Relaxed point defects in Cu2CdSnTe2S2 (C2)

Each is one defect in a periodic cell, named by the atoms that it adds and removes. Nearby atoms may have rearranged, and its site needn't be the most stable one. Unless it was free, the lattice is the bulk crystal's, which may come from another functional.

Cu in place of one Cd atom (Cd5Cu13S12Sn6Te12, charge -1), loosely relaxed in r2SCAN+rVV10:
48
Lattice="3.8323 -8.7997 5.3075 3.8323 8.7997 5.3075 -5.2314 0 10.5492" pbc="T T T"
S 0.711 1.594 1.915
Cu 1.383 2.942 3.632
Cu 1.436 -2.957 3.755
Te -0.424 -1.392 4.69
Cd 3.834 -0.137 5.31
Cd 3.836 5.725 5.311
Te 1.847 -4.452 5.828
Te 1.664 1.564 5.855
Cu -0.177 0.017 6.871
S 4.591 -1.428 7.396
S -1.875 1.486 7.364
S 4.583 4.421 7.396
Sn 2.583 -8.53 7.9
Sn 2.532 -2.751 7.872
Sn 2.507 3.161 7.943
S 0.489 -1.464 8.482
S 0.439 4.421 8.528
Cu -1.215 -2.919 8.971
Cu 5.278 0.067 9.006
Cu -1.295 2.996 8.999
Te 3.379 -4.317 9.998
Te -3.063 -1.388 9.978
Te 3.368 1.541 10.007
Cd 1.22 -6.008 10.585
Cd 1.22 -0.17 10.584
Cd 1.217 5.76 10.586
Te -0.938 -4.313 11.166
Te 5.503 -1.385 11.19
Te -0.93 1.543 11.154
Cu 3.651 -2.923 12.195
Cu -2.841 0.064 12.157
Cu 3.734 2.989 12.163
S 2.005 4.424 12.639
S 1.951 -1.461 12.684
Sn -0.064 3.164 13.218
Sn -0.142 -8.53 13.257
Sn -0.093 -2.749 13.282
S -2.151 -1.428 13.768
S 4.32 1.485 13.802
S -2.138 4.42 13.771
Cu 2.618 0.023 14.294
Te 0.596 -4.456 15.344
Te 0.775 1.56 15.312
Cu -1.397 -6.106 15.857
Te 2.862 -1.387 16.477
Cu 1.002 -2.958 17.413
Cu 1.062 2.938 17.53
S 1.731 1.59 19.248

Cu in place of one Sn atom (Cd6Cu13S12Sn5Te12, charge -3), loosely relaxed in r2SCAN+rVV10:
48
Lattice="3.8323 -8.7997 5.3075 3.8323 8.7997 5.3075 -5.2314 0 10.5492" pbc="T T T"
S 0.686 1.415 2.151
Cu 1.287 -2.838 3.728
Cu 1.387 2.929 3.671
Te -0.549 -1.229 4.525
Cd 3.8 -0.141 5.323
Cd 3.71 5.821 5.347
Cd 3.8 -6.131 5.466
Te 1.659 -4.319 5.855
Te 1.635 1.535 5.895
Cu -0.23 -0.06 6.794
S -1.859 1.493 7.343
S 4.577 -1.447 7.4
S 4.606 4.452 7.377
Cu 2.523 -8.367 7.94
Sn 2.524 -2.746 7.946
Sn 2.528 3.179 7.941
S 0.474 -1.447 8.494
S 0.453 4.447 8.525
Cu -1.221 -2.924 8.97
Cu -1.222 2.956 8.99
Cu 5.277 -0.06 9.097
Te 3.388 -4.321 10.038
Te -3.068 -1.395 9.973
Te 3.415 1.536 9.994
Cd 1.243 -6.126 10.427
Cd 1.25 -0.141 10.575
Cd 1.349 5.821 10.552
Te -0.893 -4.343 11.15
Te -0.937 1.521 11.167
Te 5.597 -1.231 11.364
Cu 3.766 -2.85 12.171
Cu -2.855 0.007 12.189
Cu 3.666 2.926 12.217
S 1.997 -1.457 12.65
S 1.962 4.421 12.64
Sn -0.089 -8.569 13.217
Sn -0.089 -2.688 13.219
Sn -0.09 3.167 13.22
S 4.366 1.414 13.74
S -2.172 -1.454 13.792
S -2.141 4.419 13.807
Cu 2.676 0.005 14.251
Te 0.711 -4.344 15.294
Te 0.758 1.518 15.273
Te 2.891 -1.399 16.466
Cu 1.039 2.95 17.448
Cu 1.041 -2.928 17.473
S 1.68 1.489 19.096

Cu in place of one Sn atom (Cd6Cu13S12Sn5Te12, charge -2, atomic moments summing to 0.8 μB), loosely relaxed in r2SCAN+rVV10:
48
Lattice="3.8323 -8.7997 5.3075 3.8323 8.7997 5.3075 -5.2314 0 10.5492" pbc="T T T"
S 0.686 1.385 2.129
Cu 1.312 -2.853 3.722
Cu 1.379 2.9 3.666
Te -0.497 -1.208 4.538
Cd 3.804 -0.141 5.314
Cd 3.708 5.831 5.333
Cd 3.796 -6.117 5.442
Te 1.647 -4.3 5.873
Te 1.633 1.533 5.895
Cu -0.221 -0.06 6.818
S -1.862 1.492 7.347
S 4.575 -1.449 7.387
S 4.596 4.455 7.369
Cu 2.525 -8.347 7.946
Sn 2.525 -2.728 7.943
Sn 2.527 3.182 7.945
S 0.476 -1.449 8.504
S 0.464 4.454 8.532
Cu -1.221 -2.928 8.973
Cu -1.222 2.971 8.984
Cu 5.269 -0.062 9.075
Te 3.399 -4.306 10.023
Te -3.066 -1.405 9.979
Te 3.416 1.529 9.995
Cd 1.247 -6.114 10.454
Cd 1.247 -0.143 10.584
Cd 1.344 5.839 10.565
Te -0.892 -4.349 11.143
Te -0.935 1.532 11.157
Te 5.559 -1.212 11.352
Cu 3.746 -2.86 12.174
Cu -2.827 0.013 12.179
Cu 3.673 2.902 12.222
S 1.977 4.413 12.639
S 1.98 -1.461 12.663
Sn -0.089 -8.566 13.219
Sn -0.089 -2.723 13.218
Sn -0.092 3.169 13.217
S -2.153 -1.459 13.78
S 4.367 1.388 13.763
S -2.157 4.409 13.801
Cu 2.648 0.017 14.26
Te 0.706 -4.351 15.298
Te 0.754 1.532 15.282
Te 2.883 -1.401 16.462
Cu 1.038 -2.933 17.467
Cu 1.04 2.961 17.458
S 1.682 1.486 19.096

Cd in place of one S atom (Cd7Cu12S11Sn6Te12, charge -2), loosely relaxed in r2SCAN+rVV10:
48
Lattice="3.8323 -8.7997 5.3075 3.8323 8.7997 5.3075 -5.2314 0 10.5492" pbc="T T T"
Cd 1.475 1.635 2.309
Cu 1.342 -2.883 3.724
Cu 1.716 3.655 4.127
Te -0.662 -1.527 4.591
Te 1.463 1.391 5.206
Cd 3.763 -0.142 5.308
Cd 3.744 -6.32 5.558
Cd 3.869 5.785 5.577
Te 1.671 -4.375 5.854
Cu -0.291 -0.047 6.656
S 4.501 -1.401 7.397
S -1.864 1.456 7.362
S 4.628 4.365 7.481
Sn 2.394 3.016 7.742
Sn 2.519 -8.339 7.874
Sn 2.461 -2.714 7.889
S 0.464 -1.34 8.41
S 0.315 4.398 8.532
Cu -1.151 -2.857 8.974
Cu -1.366 2.972 8.968
Cu 5.182 -0.013 9.071
Te 3.254 -4.285 10.029
Te -3.047 -1.386 9.959
Te 3.405 1.605 10.043
Cd 1.18 -6.149 10.547
Cd 1.357 -0.158 10.528
Cd 1.137 5.581 10.568
Te -0.912 -4.348 11.115
Te -0.762 1.624 11.118
Te 5.473 -1.418 11.235
Cu -2.112 -0.268 12.012
Cu 3.616 -2.927 12.232
Cu 3.617 2.998 12.22
S 1.933 -1.448 12.635
S 1.952 4.456 12.715
Sn -0.145 -8.565 13.21
Sn -0.03 -2.821 13.235
Sn -0.075 3.203 13.321
S -2.088 -1.563 13.796
S 4.108 1.47 13.829
S -1.936 4.805 13.752
Cu 2.525 -0.053 14.305
Te 0.565 -4.432 15.347
Te 0.719 1.508 15.354
Te 2.865 -1.406 16.434
Cu 0.935 -2.828 17.331
Cu 1.071 2.931 17.496
S 1.622 1.462 19.135

Cd in place of one S atom (Cd7Cu12S11Sn6Te12, charge -4), loosely relaxed in r2SCAN+rVV10:
48
Lattice="3.8323 -8.7997 5.3075 3.8323 8.7997 5.3075 -5.2314 0 10.5492" pbc="T T T"
Cd 1.449 1.65 2.333
Cu 1.396 -2.942 3.846
Cu 1.791 3.543 4.223
Te -0.627 -1.468 4.456
Cd 3.832 -0.322 5.331
Te 1.572 1.259 5.295
Cd 3.728 5.682 5.643
Cd 3.632 -6.138 5.666
Te 1.753 -4.108 6.149
Cu -0.415 0.022 6.538
S 4.87 -1.446 7.28
S -1.955 1.547 7.311
S 4.659 4.359 7.545
Sn 2.463 -8.357 7.695
Sn 2.372 3.054 7.758
Sn 2.557 -2.253 8.28
S -0.036 -1.24 8.358
S 0.281 4.422 8.6
Cu -1.432 -2.857 8.983
Cu 5.25 0.002 8.969
Cu -1.381 2.949 8.985
Te 3.448 1.607 10.008
Te 3.314 -4.48 10.087
Te -3.271 -1.379 10.076
Cd 1.367 -0.249 10.282
Cd 1.142 -6.134 10.454
Cd 1.26 5.598 10.562
Te -0.938 -4.336 11.079
Te 5.354 -1.478 11.145
Te -0.735 1.523 11.081
Cu -2.167 -0.27 12.045
Cu 3.517 -2.987 12.232
Cu 3.698 3.063 12.171
S 1.913 -1.406 12.563
S 1.942 4.42 12.707
Sn 0.025 -2.855 13.195
Sn -0.14 -8.542 13.254
Sn -0.049 3.104 13.259
S -2.048 -1.633 13.774
S 4.095 1.464 13.756
S -1.884 4.683 13.772
Cu 2.476 -0.024 14.257
Te 0.583 -4.458 15.348
Te 0.684 1.507 15.365
Te 3.041 -1.345 16.399
Cu 1.242 -2.929 17.284
Cu 1.099 2.938 17.511
S 1.677 1.542 19.2

Cd in place of one S atom (Cd7Cu12S11Sn6Te12, charge +1, atomic moments summing to 0.7 μB), relaxed in r2SCAN+rVV10:
48
Lattice="3.8323 -8.7997 5.3075 3.8323 8.7997 5.3075 -5.2314 0 10.5492" pbc="T T T"
Cd 1.473 1.741 2.198
Cu 1.299 -2.92 3.706
Cu 1.682 3.384 4.237
Te -0.49 -1.284 4.549
Cd 3.676 -6.069 5.34
Cd 3.808 -0.17 5.344
Cd 3.796 5.779 5.449
Te 1.577 -4.334 5.881
Te 1.623 1.5 5.914
Cu -0.277 -0.063 6.823
S 4.548 -1.475 7.402
S -1.895 1.454 7.372
S 4.56 4.367 7.421
Sn 2.52 -8.317 7.743
Sn 2.5 -2.745 7.935
Sn 2.503 3.119 8
S 0.449 -1.459 8.479
S 0.455 4.399 8.558
Cu -1.261 2.963 8.947
Cu -1.209 -2.933 9.005
Cu 5.18 -0.072 9.07
Te 3.27 -4.369 10.047
Te -3.079 -1.423 9.986
Te 3.38 1.503 10.05
Cd 1.131 -6.131 10.572
Cd 1.277 -0.267 10.587
Cd 1.272 5.79 10.567
Te -0.812 1.582 11.122
Te -0.979 -4.376 11.162
Te 5.412 -1.448 11.243
Cu -2.186 -0.291 12.047
Cu 3.599 -3.002 12.242
Cu 3.582 2.919 12.224
S 1.929 -1.526 12.708
S 1.965 4.457 12.66
Sn -0.125 -8.59 13.245
Sn -0.097 -2.828 13.251
Sn -0.036 3.18 13.274
S 4.157 1.436 13.822
S -2.024 4.587 13.77
S -2.14 -1.554 13.852
Cu 2.527 -0.05 14.308
Te 0.725 1.51 15.324
Te 0.7 -4.432 15.359
Te 2.889 -1.408 16.471
Cu 1.01 -2.882 17.404
Cu 1.015 2.901 17.505
S 1.617 1.414 19.123

Cd in place of one Te atom (Cd7Cu12S12Sn6Te11, charge +2), loosely relaxed in r2SCAN+rVV10:
48
Lattice="3.8323 -8.7997 5.3075 3.8323 8.7997 5.3075 -5.2314 0 10.5492" pbc="T T T"
S 0.653 1.469 1.99
Cu 1.579 2.761 3.55
Cu 1.408 -2.844 3.646
Te -0.439 -1.383 4.708
Cd 3.783 -5.922 5.245
Cd 3.784 -0.129 5.303
Te 1.689 -4.227 5.892
Te 1.569 1.661 5.858
Cu -0.173 -0.007 6.902
S -1.827 1.506 7.347
S 4.55 -1.437 7.369
S 4.665 4.457 7.359
Sn 2.468 -8.646 7.936
Sn 2.61 3.21 7.942
Sn 2.62 -2.849 8.117
S 0.567 -1.454 8.489
S 0.486 4.42 8.481
Cu 5.233 0.085 8.887
Cu -1.159 -2.863 8.95
Cu -1.217 2.964 8.984
Te -3.027 -1.362 9.965
Te 3.41 1.587 9.984
Cd 3.747 -4.393 10.344
Cd 1.209 -0.066 10.514
Cd 1.252 -6.042 10.589
Cd 1.225 5.736 10.612
Te -0.836 -4.293 11.099
Te 5.477 -1.404 11.067
Te -0.962 1.576 11.146
Cu -2.825 0.072 12.134
Cu 3.702 3.016 12.161
Cu 3.74 -2.685 12.483
S 1.941 -1.364 12.622
S 1.986 4.443 12.672
Sn -0.089 -8.567 13.194
Sn -0.083 -2.689 13.221
Sn -0.078 3.173 13.203
S -2.131 -1.397 13.738
S 4.323 1.535 13.79
S -2.194 4.445 13.774
Cu 2.636 0.059 14.29
Te 0.784 -4.304 15.279
Te 0.748 1.535 15.277
Cd -1.344 5.755 15.838
Te 2.891 -1.374 16.45
Cu 1.023 -2.876 17.447
Cu 1.104 2.978 17.384
S 1.709 1.526 19.042

Cd in place of one Te atom (Cd7Cu12S12Sn6Te11, charge -2), loosely relaxed in r2SCAN+rVV10:
48
Lattice="3.8323 -8.7997 5.3075 3.8323 8.7997 5.3075 -5.2314 0 10.5492" pbc="T T T"
S 0.861 1.663 2.119
Cu 1.346 -2.847 3.678
Cu 1.804 2.874 3.69
Te -0.493 -1.213 4.483
Cd 3.749 -0.055 5.229
Cd 3.789 -5.969 5.356
Cd 3.87 5.719 5.369
Te 1.666 -4.241 5.839
Te 1.609 1.641 5.892
Cu -0.252 0.006 6.793
S 4.549 -1.357 7.193
S -1.905 1.485 7.38
S 4.679 4.403 7.388
Sn 2.588 3.187 7.976
Sn 2.659 -2.848 8.083
S 0.492 -1.46 8.376
S 0.483 4.372 8.684
Cu 5.173 -0.049 8.949
Cu -1.213 -2.853 9.013
Cu -1.262 2.924 9.017
Te -3.08 -1.347 10.042
Te 3.428 1.529 10.038
Cd 3.706 -4.355 10.348
Cd 1.26 -0.2 10.415
Cd 1.525 -5.875 10.521
Cd 1.365 5.859 10.619
Te 5.19 -1.946 10.842
Te -0.852 -4.339 11.134
Te -0.854 1.519 11.142
Cu -2.768 0.145 12.178
Cu 3.7 2.999 12.208
Cu 3.631 -2.8 12.666
S 1.913 -1.376 12.662
S 2.013 4.488 12.672
Sn 6.23 0.341 12.802
Sn -0.094 -8.581 13.224
Sn -0.131 -2.686 13.205
Sn -0.021 3.199 13.17
S -2.179 -1.406 13.729
S -2.053 4.541 13.717
S 4.259 1.61 13.907
Cu 2.64 0.07 14.283
Te 0.747 -4.306 15.262
Te 0.737 1.576 15.275
Te 2.924 -1.368 16.451
Cu 1.002 -2.846 17.406
Cu 1.147 2.928 17.476
S 1.677 1.439 19.132

Cd in place of one Te atom (Cd7Cu12S12Sn6Te11, charge -4), loosely relaxed in r2SCAN+rVV10:
48
Lattice="3.8323 -8.7997 5.3075 3.8323 8.7997 5.3075 -5.2314 0 10.5492" pbc="T T T"
S 0.936 1.396 1.984
S 2.333 4.491 3.402
Cu 1.327 -2.91 3.67
Cu 1.426 2.538 3.777
Te -0.506 -1.252 4.477
Cd 3.671 5.666 5.237
Te 1.826 -4.273 5.825
Te 1.558 1.465 6.027
Cu -0.332 -0.12 6.844
S 4.505 -1.269 7.119
S 4.654 4.426 7.308
S -1.91 1.442 7.387
Sn 2.576 3.201 7.961
Sn 2.66 -2.751 8.072
S 0.472 -1.477 8.468
S 0.468 4.367 8.677
Cu 5.186 -0.019 8.882
Cu -1.195 -2.994 8.973
Cu -1.196 2.81 9.061
Te -3.124 -1.516 9.96
Te 3.445 1.52 10.003
Cd 3.822 -4.233 10.209
Cd 1.208 -0.127 10.484
Cd 1.668 -5.783 10.574
Cd 1.395 5.787 10.695
Te 5.108 -1.718 10.985
Te -0.818 -4.387 11.163
Te -0.795 1.593 11.277
Cu -2.622 -0.043 12.045
Cu 3.954 2.838 12.197
Cu 3.536 -2.892 12.599
S 2.312 4.381 12.561
S 1.892 -1.366 12.706
Sn 6.15 0.43 12.878
Sn -0.106 -8.624 13.218
Sn -0.122 -2.728 13.22
Sn -0.129 3.74 13.184
S -2.18 -1.467 13.735
S 4.21 1.623 14.096
Cu 2.539 0.08 14.37
Te 0.656 1.714 15.154
Te 0.837 -4.335 15.263
Cd -1.444 0.052 15.65
Cd -1.301 -6.015 15.91
Te 2.858 -1.472 16.495
Cu 1.104 2.896 17.417
Cu 0.837 -2.912 17.47
S 1.697 1.459 19.117

Cd in place of one Te atom (Cd7Cu12S12Sn6Te11, charge +1, atomic moments summing to 0.7 μB), loosely relaxed in r2SCAN+rVV10:
48
Lattice="3.8323 -8.7997 5.3075 3.8323 8.7997 5.3075 -5.2314 0 10.5492" pbc="T T T"
S 0.658 1.481 1.995
Cu 1.58 2.767 3.574
Cu 1.438 -2.871 3.665
Te -0.417 -1.377 4.688
Cd 3.777 -5.911 5.255
Cd 3.798 -0.131 5.286
Te 1.697 -4.215 5.906
Te 1.62 1.621 5.857
Cu -0.177 0.01 6.883
S 4.575 -1.4 7.332
S -1.842 1.493 7.372
S 4.657 4.455 7.356
Sn 2.465 -8.627 7.932
Sn 2.598 3.205 7.929
Sn 2.644 -2.818 8.131
S 0.53 -1.454 8.459
S 0.495 4.427 8.517
Cu 5.231 0.085 8.897
Cu -1.179 -2.872 8.97
Cu -1.217 2.974 8.984
Te -3.049 -1.37 9.97
Te 3.401 1.578 9.995
Cd 3.67 -4.426 10.373
Cd 1.197 -0.09 10.48
Cd 1.325 -5.996 10.594
Cd 1.254 5.748 10.623
Te -0.851 -4.314 11.104
Te 5.46 -1.408 11.072
Te -0.959 1.576 11.148
Cu -2.828 0.076 12.127
Cu 3.704 3.016 12.165
Cu 3.732 -2.706 12.478
S 1.94 -1.367 12.611
S 1.985 4.44 12.684
Sn -0.084 -8.568 13.204
Sn -0.085 -2.691 13.198
Sn -0.087 3.177 13.21
S -2.129 -1.401 13.722
S 4.327 1.55 13.805
S -2.208 4.452 13.763
Cu 2.651 0.054 14.271
Te 0.778 -4.292 15.269
Te 0.76 1.532 15.258
Cd -1.367 5.747 15.839
Te 2.904 -1.375 16.442
Cu 1.017 -2.872 17.439
Cu 1.087 2.958 17.386
S 1.715 1.525 19.052

Cd in place of one Te atom (Cd7Cu12S12Sn6Te11, charge -1, atomic moments summing to 0.7 μB), loosely relaxed in r2SCAN+rVV10:
48
Lattice="3.8323 -8.7997 5.3075 3.8323 8.7997 5.3075 -5.2314 0 10.5492" pbc="T T T"
S 0.793 1.594 2.055
Cu 1.372 -2.865 3.668
Cu 1.685 2.846 3.665
Te -0.466 -1.294 4.572
Cd 3.784 -5.944 5.3
Cd 3.777 -0.119 5.263
Te 1.676 -4.228 5.861
Te 1.636 1.599 5.874
Cu -0.246 0.021 6.8
S 4.562 -1.382 7.261
S -1.888 1.504 7.362
S 4.675 4.416 7.36
Sn 2.433 -8.52 7.716
Sn 2.599 3.181 7.946
Sn 2.631 -2.828 8.128
S 0.47 -1.447 8.378
S 0.504 4.389 8.629
Cu -1.211 -2.869 8.988
Cu 5.196 -0.013 8.96
Cu -1.229 2.941 8.992
Te -3.07 -1.357 10.006
Te 3.409 1.545 10.02
Cd 3.751 -4.314 10.401
Cd 1.223 -0.159 10.408
Cd 1.521 -5.863 10.532
Cd 1.321 5.798 10.637
Te 5.304 -1.703 10.995
Te -0.837 -4.33 11.111
Te -0.89 1.553 11.143
Cu -2.784 0.118 12.149
Cu 3.705 3 12.188
Cu 3.632 -2.772 12.622
S 1.909 -1.362 12.631
S 1.998 4.447 12.683
Sn -0.082 -8.565 13.21
Sn -0.119 -2.69 13.191
Sn -0.061 3.185 13.202
S -2.169 -1.412 13.717
S -2.141 4.504 13.734
S 4.281 1.601 13.88
Cu 2.65 0.064 14.278
Te 0.767 -4.298 15.252
Te 0.737 1.542 15.263
Cd -1.36 5.729 15.873
Te 2.921 -1.38 16.436
Cu 1.003 -2.857 17.411
Cu 1.129 2.926 17.424
S 1.686 1.462 19.098

Cd in place of one Te atom (Cd7Cu12S12Sn6Te11, charge -3, atomic moments summing to 0.7 μB), loosely relaxed in r2SCAN+rVV10:
48
Lattice="3.8323 -8.7997 5.3075 3.8323 8.7997 5.3075 -5.2314 0 10.5492" pbc="T T T"
S 0.826 1.363 1.947
S 2.222 4.569 3.44
Cu 1.393 -2.936 3.676
Cu 1.424 2.543 3.695
Te -0.461 -1.357 4.607
Cd 3.722 5.637 5.226
Te 1.805 -4.263 5.876
Te 1.581 1.481 5.963
Cu -0.299 -0.06 6.874
S 4.493 -1.255 7.144
S 4.653 4.415 7.32
S -1.911 1.464 7.38
Sn 2.569 3.184 7.94
Sn 2.642 -2.711 8.106
S 0.458 -1.447 8.476
S 0.464 4.376 8.62
Cu 5.197 0.001 8.885
Cu -1.179 -2.985 8.955
Cu -1.208 2.844 9.053
Te -3.113 -1.511 9.939
Te 3.431 1.53 9.989
Cd 3.793 -4.238 10.228
Cd 1.174 -0.1 10.502
Cd 1.628 -5.781 10.579
Cd 1.321 5.722 10.69
Te -0.835 -4.383 11.142
Te 5.249 -1.582 11.051
Te -0.842 1.623 11.285
Cu -2.668 -0.03 12.027
Cu 3.894 2.849 12.182
Cu 3.595 -2.847 12.537
S 2.256 4.36 12.582
S 1.909 -1.368 12.682
Sn 6.234 0.249 13.089
Sn -0.098 -8.625 13.205
Sn -0.102 -2.731 13.206
Sn -0.149 3.701 13.246
S -2.161 -1.46 13.713
S 4.284 1.569 13.996
Cu 2.606 0.06 14.351
Te 0.729 1.67 15.152
Te 0.816 -4.327 15.27
Cd -1.403 0.034 15.652
Cd -1.358 -5.992 15.86
Te 2.85 -1.482 16.494
Cu 1.095 2.893 17.405
Cu 0.813 -2.9 17.456
S 1.702 1.463 19.095

Cd in place of one Sn atom (Cd7Cu12S12Sn5Te12, charge -2), loosely relaxed in r2SCAN+rVV10:
48
Lattice="3.8323 -8.7997 5.3075 3.8323 8.7997 5.3075 -5.2314 0 10.5492" pbc="T T T"
S 0.855 1.513 2.095
Cu 1.367 -2.913 3.748
Cu 1.428 2.987 3.704
Te -0.45 -1.364 4.719
Cd 3.757 -0.148 5.305
Cd 3.785 5.788 5.337
Cd 3.867 -6.087 5.392
Te 1.702 -4.365 5.88
Te 1.628 1.56 5.891
Cu -0.198 -0.004 6.898
S 4.558 -1.447 7.362
S -1.868 1.505 7.357
S 4.593 4.442 7.386
Cd 2.526 -8.493 7.942
Sn 2.526 -2.746 7.943
Sn 2.528 3.182 7.941
S 0.495 -1.45 8.533
S 0.466 4.44 8.51
Cu -1.216 -2.908 8.981
Cu 5.241 -0.001 8.999
Cu -1.216 2.965 8.984
Te 3.344 -4.365 10.012
Te -3.058 -1.383 9.976
Te 3.419 1.563 9.995
Cd 1.181 -6.087 10.501
Cd 1.293 -0.145 10.591
Cd 1.272 5.786 10.562
Te -0.883 1.535 11.142
Te -0.933 -4.327 11.155
Te 5.502 -1.369 11.171
Cu 3.682 -2.922 12.147
Cu -2.759 0.012 12.156
Cu 3.627 2.977 12.185
S 1.985 -1.467 12.67
S 1.941 4.45 12.658
Sn -0.089 -8.566 13.216
Sn -0.089 -2.707 13.218
Sn -0.09 3.164 13.219
S -2.163 -1.468 13.771
S 4.197 1.508 13.799
S -2.116 4.451 13.789
Cu 2.577 0.01 14.287
Te 0.751 -4.326 15.285
Te 0.702 1.533 15.298
Te 2.877 -1.387 16.464
Cu 1.032 -2.914 17.462
Cu 1.035 2.956 17.457
S 1.689 1.499 19.087

Sn in place of one S atom (Cd6Cu12S11Sn7Te12, charge -2), loosely relaxed in r2SCAN+rVV10:
48
Lattice="3.8323 -8.7997 5.3075 3.8323 8.7997 5.3075 -5.2314 0 10.5492" pbc="T T T"
Sn 1.173 1.558 2.168
Cu 1.33 -2.878 3.718
Cu 1.5 3.387 3.839
Te -0.603 -1.444 4.663
Cd 3.713 -0.145 5.29
Cd 3.698 -6.172 5.351
Cd 3.909 5.854 5.496
Te 1.605 1.658 5.726
Te 1.621 -4.319 5.859
Cu -0.176 0.027 6.741
S 4.55 -1.444 7.349
S -1.872 1.482 7.326
S 4.553 4.394 7.456
Sn 2.548 -8.393 7.922
Sn 2.522 -2.741 7.912
Sn 2.476 3.067 7.965
S 0.504 -1.39 8.422
S 0.419 4.403 8.512
Cu -1.115 -2.931 8.864
Cu 5.23 -0.047 9.01
Cu -1.244 2.927 8.962
Te -2.942 -1.438 9.892
Te 3.287 -4.238 10.098
Te 3.447 1.51 10.059
Cd 1.186 -6.06 10.531
Cd 1.303 -0.193 10.546
Cd 1.163 5.675 10.59
Te -0.94 -4.296 11.11
Te -0.829 1.519 11.115
Te 5.5 -1.384 11.235
Cu -2.497 -0.257 12.077
Cu 3.672 2.926 12.227
Cu 3.649 -2.857 12.27
S 1.954 4.372 12.643
S 1.939 -1.419 12.681
Sn -0.112 -8.561 13.23
Sn -0.126 3.179 13.223
Sn -0.012 -2.822 13.27
S -2.074 -1.586 13.799
S -1.988 4.679 13.845
S 4.161 1.439 13.854
Cu 2.477 0 14.342
Te 0.704 -4.442 15.341
Te 0.651 1.551 15.305
Te 2.858 -1.392 16.462
Cu 0.999 -2.917 17.409
Cu 1.015 2.991 17.417
S 1.618 1.466 18.993

Sn in place of one S atom (Cd6Cu12S11Sn7Te12, charge -1, atomic moments summing to 0.6 μB), loosely relaxed in r2SCAN+rVV10:
48
Lattice="3.8323 -8.7997 5.3075 3.8323 8.7997 5.3075 -5.2314 0 10.5492" pbc="T T T"
Sn 1.172 1.609 2.163
Cu 1.311 -2.879 3.71
Cu 1.595 3.347 3.992
Te -0.599 -1.433 4.668
Cd 3.725 -6.149 5.318
Cd 3.759 -0.158 5.312
Cd 3.865 5.835 5.456
Te 1.626 -4.324 5.848
Te 1.639 1.594 5.861
Cu -0.227 0.005 6.777
S -1.889 1.489 7.341
S 4.536 -1.457 7.38
S 4.564 4.4 7.426
Sn 2.544 -8.427 7.91
Sn 2.494 -2.745 7.903
Sn 2.5 3.123 7.993
S 0.47 -1.416 8.443
S 0.427 4.405 8.506
Cu -1.173 -2.92 8.931
Cu -1.274 2.965 8.948
Cu 5.225 -0.029 9.008
Te -3.005 -1.388 9.942
Te 3.279 -4.314 10.036
Te 3.429 1.523 10.044
Cd 1.157 -6.089 10.538
Cd 1.295 -0.201 10.536
Cd 1.161 5.681 10.6
Te -0.951 -4.321 11.123
Te -0.801 1.576 11.095
Te 5.471 -1.384 11.22
Cu -2.353 -0.191 12.092
Cu 3.647 -2.922 12.208
Cu 3.655 2.937 12.209
S 1.959 -1.456 12.643
S 1.962 4.399 12.667
Sn -0.123 -8.558 13.217
Sn -0.035 -2.788 13.228
Sn -0.095 3.177 13.247
S -2.098 -1.566 13.817
S 4.185 1.438 13.821
S -2.004 4.653 13.797
Cu 2.523 -0.026 14.295
Te 0.694 -4.38 15.292
Te 0.69 1.519 15.293
Te 2.854 -1.386 16.453
Cu 0.988 -2.898 17.387
Cu 1.012 2.965 17.411
S 1.618 1.468 19.003

Sn in place of one Te atom (Cd6Cu12S12Sn7Te11, charge -2), loosely relaxed in r2SCAN+rVV10:
48
Lattice="3.8323 -8.7997 5.3075 3.8323 8.7997 5.3075 -5.2314 0 10.5492" pbc="T T T"
S 0.902 1.548 2.096
Cu 1.316 -2.881 3.704
Cu 1.508 3.003 3.664
Te -0.503 -1.254 4.521
Cd 3.746 5.688 5.305
Cd 3.847 -6.01 5.383
Te 1.721 -4.263 5.863
Te 1.628 1.565 5.882
Cu -0.248 0.01 6.791
S 4.547 -1.399 7.222
S -1.905 1.479 7.379
S 4.567 4.417 7.392
Sn 2.576 -2.744 8.036
Sn 2.539 3.113 7.977
S 0.448 -1.412 8.421
S 0.47 4.332 8.649
Cu -1.206 -2.887 8.988
Cu 5.17 -0.084 8.969
Cu -1.237 2.862 9.054
Sn 3.665 -4.293 10.049
Te -3.133 -1.419 9.979
Te 3.433 1.515 10.064
Cd 1.257 -0.209 10.508
Cd 1.331 5.807 10.598
Cd 1.409 -5.749 10.685
Te 5.118 -1.848 10.992
Te -0.973 -4.313 11.18
Te -0.871 1.481 11.191
Cu -2.784 -0.009 12.121
Cu 3.782 2.943 12.242
Cu 3.401 -3.087 12.429
S 2.101 4.457 12.633
S 1.928 -1.386 12.735
Sn 6.292 0.305 12.869
Sn -0.12 -8.573 13.225
Sn -0.123 -2.694 13.232
Sn 0.013 3.224 13.156
S -2.076 4.427 13.694
S -2.188 -1.454 13.758
S 4.379 1.617 13.973
Cu 2.682 0.127 14.326
Te 0.773 -4.334 15.269
Te 0.73 1.594 15.279
Cd -1.459 -0.079 15.771
Te 2.906 -1.385 16.45
Cu 1.018 -2.885 17.431
Cu 1.023 2.92 17.511
S 1.644 1.445 19.144
